Relaxed structures from a DFT study of the gas-phase ligand exchange MoCl5 + SiH(CH3)3 → MoHCl4 + SiCl(CH3)3

They can include metastable forms and fragments. Learned potentials proposed many of the starting structures.

The products' complex (3 C, 5 Cl, 10 H, 1 Mo and 1 Si atoms, doublet), relaxed in ωB97X-D3(BJ):
20
pbc="F F F"
Mo 0.267 3.01 0.155
Cl 1.614 2.57 -1.626
Cl 1.518 4.76 0.753
Cl -0.215 2.526 2.325
Cl -1.596 3.913 -0.699
Cl -1.261 0.876 -0.576
C -0.047 -1.059 1.679
H 0.359 -2.05 1.944
H -0.994 -0.916 2.221
H 0.661 -0.293 2.026
Si -0.308 -0.981 -0.153
H 0.882 1.517 0.422
C 1.268 -1.024 -1.123
H 1.984 -0.264 -0.78
H 1.735 -2.016 -1.008
H 1.079 -0.852 -2.194
C -1.546 -2.229 -0.75
H -1.159 -3.248 -0.581
H -1.741 -2.111 -1.826
H -2.5 -2.132 -0.21

The reactants' complex (3 C, 5 Cl, 10 H, 1 Mo and 1 Si atoms, doublet), relaxed in ωB97X-D3(BJ):
20
pbc="F F F"
Mo 2.272 1.226 -0.307
Cl 4.115 2.33 -0.734
Cl 1.139 2.732 0.981
Cl 2.66 -0.726 -1.427
Cl 0.939 1.86 -2.057
Cl 2.816 0.129 1.617
C -1.878 1.027 0.244
H -2.91 0.639 0.228
H -1.756 1.723 -0.599
H -1.732 1.587 1.179
Si -0.683 -0.383 0.113
H 0.698 0.25 0.101
C -0.581 -1.438 1.636
H -0.384 -0.821 2.526
H -1.528 -1.981 1.794
H 0.229 -2.177 1.544
C -0.825 -1.343 -1.465
H -1.828 -1.796 -1.528
H -0.077 -2.148 -1.511
H -0.684 -0.688 -2.337
